Relaxed structures: F-43m InSb(111)B on R-3c Al2O3(0001)

4 cells of InSb(111)B on 4 of Al2O3(0001), with [1-10] along [1-210]; the film is strained by +2.9% and +2.9% in the plane and −1.7% along its normal. The learned potential PET-MAD placed the film on the substrate, for up to three pairs of terminations. DFT then relaxed up to 6 Å on each side of the interface, with the rest of the substrate held and the rest of the film rigid, and the same atoms of each slab alone.

The interface (64 Al, 24 In, 96 O and 24 Sb atoms), relaxed in r2SCAN+rVV10:
208
Lattice="9.4981 0 0 -4.7491 8.2256 0 0 0 50.4" pbc="T T F"
Al 0.001 2.742 6.613
Al 4.75 2.742 6.613
Al -2.374 6.855 6.613
Al 2.375 6.855 6.613
O 3.249 0.062 6.806
O 7.998 0.062 6.806
O 0.804 1.268 6.806
O 5.553 1.268 6.806
O 3.071 2.781 6.805
O 7.82 2.781 6.805
O 0.875 4.175 6.806
O 5.624 4.175 6.806
O -1.571 5.381 6.806
O 3.178 5.381 6.806
O 0.697 6.894 6.805
O 5.446 6.894 6.805
Al 2.375 1.37 7.689
Al 7.124 1.37 7.689
Al 0 5.483 7.689
Al 4.749 5.483 7.689
Al 0 0 7.952
Al 4.749 0 7.952
Al -2.374 4.112 7.952
Al 2.375 4.112 7.952
O 1.637 0.089 8.953
O 6.386 0.089 8.953
O 3.853 1.371 8.954
O 8.602 1.371 8.954
O 1.634 2.649 8.952
O 6.383 2.649 8.952
O -0.737 4.202 8.953
O 4.012 4.202 8.953
O 1.478 5.484 8.954
O 6.227 5.484 8.954
O -0.74 6.762 8.952
O 4.009 6.762 8.952
Al 0 2.741 9.827
Al 4.749 2.741 9.827
Al -2.375 6.854 9.827
Al 2.375 6.854 9.827
Al 2.374 1.371 10.284
Al 7.123 1.371 10.284
Al 0 5.484 10.284
Al 4.749 5.484 10.284
O 0.727 1.482 11.13
O 5.476 1.482 11.13
O -1.454 2.742 11.13
O 3.295 2.742 11.13
O 0.727 4.001 11.13
O 5.476 4.001 11.13
O -1.647 5.595 11.13
O 3.102 5.595 11.13
O -3.829 6.855 11.13
O 0.92 6.855 11.13
O -1.647 8.114 11.13
O 3.102 8.114 11.13
Al 0 0 11.968
Al 4.749 0 11.968
Al -2.375 4.113 11.968
Al 2.375 4.113 11.968
Al 0 2.742 12.451
Al 4.749 2.742 12.451
Al -2.375 6.855 12.451
Al 2.374 6.855 12.451
O 1.454 0 13.289
O 6.203 0 13.289
O -0.727 1.26 13.289
O 4.022 1.26 13.289
O 1.647 2.853 13.289
O 6.396 2.853 13.289
O -0.92 4.113 13.289
O 3.829 4.113 13.289
O -3.102 5.372 13.289
O 1.647 5.372 13.289
O -0.727 6.966 13.289
O 4.022 6.966 13.289
Al 2.374 1.371 14.127
Al 7.124 1.371 14.127
Al 0 5.484 14.127
Al 4.749 5.484 14.127
Al 0 0 14.609
Al 4.749 0 14.609
Al -2.375 4.113 14.609
Al 2.375 4.113 14.609
O 3.102 0.111 15.447
O 7.851 0.111 15.447
O 0.92 1.371 15.447
O 5.669 1.371 15.447
O 3.102 2.631 15.447
O 7.851 2.631 15.447
O 0.727 4.224 15.447
O 5.476 4.224 15.447
O -1.454 5.484 15.447
O 3.295 5.484 15.447
O 0.727 6.743 15.447
O 5.476 6.743 15.447
Al 0 2.742 16.285
Al 4.749 2.742 16.285
Al -2.375 6.855 16.285
Al 2.374 6.855 16.285
Al 2.374 1.371 16.768
Al 7.124 1.371 16.768
Al 0 5.484 16.768
Al 4.749 5.484 16.768
O -0.727 1.482 17.606
O 4.022 1.482 17.606
O 1.454 2.742 17.606
O 6.203 2.742 17.606
O -0.727 4.001 17.606
O 4.022 4.001 17.606
O -3.102 5.595 17.606
O 1.647 5.595 17.606
O -0.92 6.855 17.606
O 3.829 6.855 17.606
O -3.102 8.114 17.606
O 1.647 8.114 17.606
Al -2.375 4.12 18.441
Al 2.375 4.113 18.448
Al -4.742 8.222 18.442
Al -0.007 8.222 18.441
Al 0.013 2.749 18.923
Al 4.736 2.749 18.922
Al 2.375 6.84 18.923
Al -2.375 6.854 18.937
O 3.283 0.013 19.767
O 8.03 0.011 19.768
O 0.722 1.277 19.801
O 5.493 1.266 19.767
O 3.102 2.83 19.773
O 7.849 2.834 19.767
O 0.901 4.123 19.773
O 5.656 4.099 19.801
O -1.63 5.375 19.767
O 3.121 5.383 19.773
O 5.47 6.949 19.768
O 0.746 6.961 19.8
Al 7.123 1.371 20.587
Al 2.38 1.36 20.794
Al -0.012 5.483 20.794
Al 4.755 5.494 20.794
Al -2.374 4.138 21.042
Al 2.375 4.112 21.021
Al -4.727 8.213 21.043
Al -0.021 8.212 21.042
O 1.579 0.083 21.922
O 3.911 1.317 21.922
O 1.708 2.699 21.927
O -0.813 4.179 21.919
O 3.932 4.241 21.928
O 1.485 5.395 21.928
O 6.262 5.436 21.923
O -0.715 6.816 21.922
O 4.026 6.839 21.921
O 6.37 0.084 21.961
O 8.617 1.361 21.966
O 6.388 2.666 21.962
Al 0.079 2.799 22.382
Al 4.664 2.78 22.374
Al 2.383 6.759 22.379
Al -2.374 6.854 22.408
In 7.127 1.369 23.557
Sb -2.381 6.866 25.13
Sb -0.116 2.711 25.202
Sb 4.87 2.655 25.199
Sb 2.405 7.001 25.203
In 2.38 4.123 25.864
In -2.39 4.231 26.167
In -4.647 8.215 26.17
In -0.08 8.153 26.167
Sb 2.355 4.138 28.79
Sb 4.726 0.023 28.974
Sb 9.48 0.025 28.977
Sb 7.1 4.139 28.975
In 2.35 1.398 29.796
In 7.099 1.398 29.796
In -0.025 5.511 29.796
In 4.724 5.511 29.796
Sb 2.349 1.399 32.626
Sb 7.098 1.399 32.626
Sb -0.026 5.511 32.626
Sb 4.723 5.511 32.626
In -0.025 2.769 33.502
In 4.724 2.769 33.502
In -2.399 6.881 33.502
In 2.35 6.881 33.502
Sb -0.026 2.77 36.331
Sb 4.723 2.77 36.331
Sb -2.4 6.882 36.331
Sb 2.349 6.882 36.331
In 4.724 0.027 37.207
In 9.473 0.027 37.207
In 2.35 4.14 37.207
In 7.099 4.14 37.207
Sb 4.723 0.028 40.037
Sb 9.472 0.028 40.037
Sb 2.349 4.14 40.037
Sb 7.098 4.14 40.037
In 2.358 1.404 40.948
In -0.025 5.513 40.886
In 7.09 1.405 40.95
In 4.724 5.502 40.951
Sb 2.618 1.555 43.805
Sb 6.832 1.559 43.807
In -0.025 2.563 43.817
Sb 4.721 5.203 43.81
Sb -0.028 5.516 43.753
In -2.591 6.991 43.816
In 2.531 6.992 43.816

The strained slab of F-43m InSb(111)B alone (24 In and 24 Sb atoms), relaxed in r2SCAN+rVV10:
48
Lattice="9.4981 0 0 -4.7491 8.2256 0 0 0 33.6" pbc="T T F"
In 7.149 1.355 6.773
Sb -2.38 6.86 7.803
Sb -0.126 2.672 8.212
Sb 4.905 2.654 8.22
Sb 2.374 7 8.217
In 2.391 4.104 8.687
In -2.369 4.319 9.104
In -4.581 8.132 9.113
In -0.174 8.122 9.105
Sb 2.38 4.115 11.667
Sb 0.003 0.004 11.924
Sb 4.744 0.004 11.916
Sb -2.375 4.124 11.916
In 2.371 1.379 12.718
In 7.12 1.379 12.718
In -0.004 5.492 12.718
In 4.746 5.492 12.718
Sb 2.37 1.38 15.547
Sb 7.119 1.38 15.547
Sb -0.004 5.493 15.547
Sb 4.745 5.493 15.547
In -0.004 2.75 16.424
In 4.746 2.75 16.424
In -2.378 6.863 16.424
In 2.371 6.863 16.424
Sb -0.004 2.751 19.253
Sb 4.745 2.751 19.253
Sb -2.379 6.863 19.253
Sb 2.37 6.863 19.253
In -0.004 0.008 20.13
In 4.746 0.008 20.13
In -2.378 4.121 20.13
In 2.371 4.121 20.13
Sb -0.004 0.009 22.959
Sb 4.745 0.009 22.959
Sb -2.379 4.122 22.959
Sb 2.37 4.122 22.959
In -0.004 5.494 23.808
In 2.38 1.385 23.87
In 7.111 1.386 23.872
In 4.745 5.484 23.873
Sb 2.639 1.536 26.727
Sb 6.854 1.54 26.729
In -0.004 2.544 26.739
Sb 4.742 5.184 26.732
Sb -0.006 5.497 26.675
In -2.569 6.972 26.738
In 2.553 6.973 26.738

The interface (64 Al, 24 In, 96 O and 24 Sb atoms), relaxed in r2SCAN+rVV10:
208
Lattice="9.4981 0 0 -4.7491 8.2256 0 0 0 56" pbc="T T F"
Al 0.001 2.742 7.371
Al 4.75 2.742 7.371
Al -2.374 6.855 7.371
Al 2.375 6.855 7.371
O 3.249 0.062 7.564
O 7.998 0.062 7.564
O 0.804 1.268 7.564
O 5.553 1.268 7.564
O 3.071 2.781 7.564
O 7.82 2.781 7.564
O 0.875 4.175 7.564
O 5.624 4.175 7.564
O -1.571 5.381 7.564
O 3.178 5.381 7.564
O 0.697 6.894 7.564
O 5.446 6.894 7.564
Al 2.375 1.37 8.447
Al 7.124 1.37 8.447
Al 0 5.483 8.447
Al 4.749 5.483 8.447
Al 0 0 8.71
Al 4.749 0 8.71
Al -2.374 4.112 8.71
Al 2.375 4.112 8.71
O 1.637 0.089 9.711
O 6.386 0.089 9.711
O 3.853 1.371 9.712
O 8.602 1.371 9.712
O 1.634 2.649 9.71
O 6.383 2.649 9.71
O -0.737 4.202 9.711
O 4.012 4.202 9.711
O 1.478 5.484 9.712
O 6.227 5.484 9.712
O -0.74 6.762 9.71
O 4.009 6.762 9.71
Al 0 2.741 10.585
Al 4.749 2.741 10.585
Al -2.375 6.854 10.585
Al 2.375 6.854 10.585
Al 2.374 1.371 11.042
Al 7.123 1.371 11.042
Al 0 5.484 11.042
Al 4.749 5.484 11.042
O 0.727 1.482 11.888
O 5.476 1.482 11.888
O -1.454 2.742 11.888
O 3.295 2.742 11.888
O 0.727 4.001 11.888
O 5.476 4.001 11.888
O -1.647 5.595 11.888
O 3.102 5.595 11.888
O -3.829 6.855 11.888
O 0.92 6.855 11.888
O -1.647 8.114 11.888
O 3.102 8.114 11.888
Al 0 0 12.726
Al 4.749 0 12.726
Al -2.375 4.113 12.726
Al 2.375 4.113 12.726
Al 0 2.742 13.209
Al 4.749 2.742 13.209
Al -2.375 6.855 13.209
Al 2.374 6.855 13.209
O 1.454 0 14.047
O 6.203 0 14.047
O -0.727 1.26 14.047
O 4.022 1.26 14.047
O 1.647 2.853 14.047
O 6.396 2.853 14.047
O -0.92 4.113 14.047
O 3.829 4.113 14.047
O -3.102 5.372 14.047
O 1.647 5.372 14.047
O -0.727 6.966 14.047
O 4.022 6.966 14.047
Al 2.374 1.371 14.885
Al 7.124 1.371 14.885
Al 0 5.484 14.885
Al 4.749 5.484 14.885
Al 0 0 15.367
Al 4.749 0 15.367
Al -2.375 4.113 15.367
Al 2.375 4.113 15.367
O 3.102 0.111 16.205
O 7.851 0.111 16.205
O 0.92 1.371 16.205
O 5.669 1.371 16.205
O 3.102 2.631 16.205
O 7.851 2.631 16.205
O 0.727 4.224 16.205
O 5.476 4.224 16.205
O -1.454 5.484 16.205
O 3.295 5.484 16.205
O 0.727 6.743 16.205
O 5.476 6.743 16.205
Al 0 2.742 17.044
Al 4.749 2.742 17.044
Al -2.375 6.855 17.044
Al 2.374 6.855 17.044
Al 2.374 1.371 17.526
Al 7.124 1.371 17.526
Al 0 5.484 17.526
Al 4.749 5.484 17.526
O -0.727 1.482 18.364
O 4.022 1.482 18.364
O 1.454 2.742 18.364
O 6.203 2.742 18.364
O -0.727 4.001 18.364
O 4.022 4.001 18.364
O -3.102 5.595 18.364
O 1.647 5.595 18.364
O -0.92 6.855 18.364
O 3.829 6.855 18.364
O -3.102 8.114 18.364
O 1.647 8.114 18.364
Al 4.749 0 19.208
Al -2.382 4.129 19.215
Al 2.392 4.111 19.215
Al 4.739 8.211 19.215
Al 0 2.742 19.615
Al 4.753 2.737 19.68
Al -2.372 6.861 19.68
Al 2.368 6.854 19.68
O 3.275 0.012 20.536
O 5.496 1.271 20.536
O 3.112 2.838 20.535
O 5.663 4.116 20.533
O -1.64 5.39 20.536
O 3.107 5.376 20.532
O 0.726 6.943 20.536
O 5.477 6.96 20.533
O 3.275 8.225 20.535
O 0.722 1.328 20.587
O -1.586 2.823 20.588
O 0.862 4.075 20.587
Al 4.748 5.484 21.537
Al 2.396 1.372 21.563
Al 7.112 1.351 21.564
Al -0.012 5.503 21.564
Al 4.749 0 21.8
Al 2.392 4.114 21.824
Al 7.113 4.129 21.825
Al 4.739 8.21 21.824
Al 0 2.742 22.425
O 1.572 0.094 22.673
O 6.31 0.095 22.695
O 3.886 1.304 22.695
O 8.619 1.301 22.694
O 1.687 2.702 22.694
O 6.416 2.704 22.676
O -0.81 4.223 22.695
O 3.961 4.212 22.688
O 1.507 5.43 22.674
O 6.245 5.439 22.689
O -0.7 6.827 22.695
O 4.04 6.803 22.689
Al 4.75 2.736 23
Al -2.372 6.862 23
Al 2.367 6.856 23.005
Sb 4.739 2.878 25.803
Sb -2.497 6.797 25.802
Sb 2.487 6.789 25.808
In 2.885 1.078 26.863
In 6.611 1.081 26.861
In -0.009 6.069 26.86
In 4.747 5.485 26.976
Sb 2.346 1.386 29.655
Sb 7.152 1.386 29.653
Sb -0.002 5.448 29.653
Sb 4.749 5.481 29.777
In 0.002 8.221 30.522
In 2.377 4.112 30.552
In 7.122 4.111 30.554
In 4.751 8.22 30.552
Sb -2.364 4.105 33.39
Sb 2.385 4.105 33.39
Sb -4.739 8.218 33.39
Sb 0.011 8.218 33.39
In 0.012 2.735 34.266
In 4.761 2.735 34.266
In -2.363 6.848 34.266
In 2.386 6.848 34.266
Sb 0.011 2.734 37.096
Sb 4.76 2.734 37.096
Sb -2.364 6.847 37.096
Sb 2.385 6.847 37.096
In 2.386 1.364 37.972
In 7.135 1.364 37.972
In 0.012 5.476 37.972
In 4.761 5.476 37.972
Sb 2.385 1.363 40.802
Sb 7.134 1.363 40.802
Sb 0.011 5.476 40.802
Sb 4.76 5.476 40.802
In -2.363 4.106 41.678
In 2.386 4.106 41.678
In -4.737 8.218 41.678
In 0.012 8.218 41.678
Sb 0.05 0.181 44.561
Sb -2.205 4.023 44.554
Sb 2.251 4.04 44.589
Sb 0.03 8.221 44.625
In 4.777 2.837 44.93
In -2.43 6.792 44.915
In 2.51 6.825 44.938
In 0.016 2.752 46.026
Sb -0.465 2.604 48.638

The strained slab of F-43m InSb(111)B alone (24 In and 24 Sb atoms), relaxed in r2SCAN+rVV10:
48
Lattice="9.4981 0 0 -4.7491 8.2256 0 0 0 36" pbc="T T F"
Sb 4.721 2.83 6.529
Sb -2.466 6.824 6.527
Sb 2.433 6.815 6.531
In 4.736 5.487 7.736
In 2.941 1.037 7.769
In 6.526 1.044 7.76
In -0.019 6.154 7.762
Sb 2.337 1.387 10.523
Sb 7.144 1.389 10.515
Sb -0.009 5.45 10.517
Sb 4.739 5.485 10.558
In 4.744 -0.001 11.377
In 2.387 4.123 11.391
In 7.096 4.125 11.392
In 4.741 8.203 11.392
Sb 0.002 -0.001 14.23
Sb 4.751 -0.001 14.23
Sb -2.372 4.112 14.23
Sb 2.377 4.112 14.23
In 0.003 2.741 15.106
In 4.752 2.741 15.106
In -2.371 6.854 15.106
In 2.378 6.854 15.106
Sb 0.002 2.741 17.935
Sb 4.751 2.741 17.935
Sb -2.372 6.854 17.935
Sb 2.377 6.854 17.935
In 2.378 1.371 18.812
In 7.127 1.371 18.812
In 0.003 5.483 18.812
In 4.752 5.483 18.812
Sb 2.377 1.37 21.641
Sb 7.126 1.37 21.641
Sb 0.002 5.483 21.641
Sb 4.751 5.483 21.641
In 0.003 0 22.517
In 4.752 0 22.517
In -2.371 4.112 22.517
In 2.378 4.112 22.517
Sb 0.042 0.188 25.4
Sb -2.213 4.03 25.393
Sb 2.243 4.046 25.429
Sb 4.771 0.002 25.464
In 4.769 2.844 25.769
In -2.439 6.799 25.754
In 2.502 6.832 25.777
In 0.007 2.759 26.865
Sb -0.474 2.611 29.478
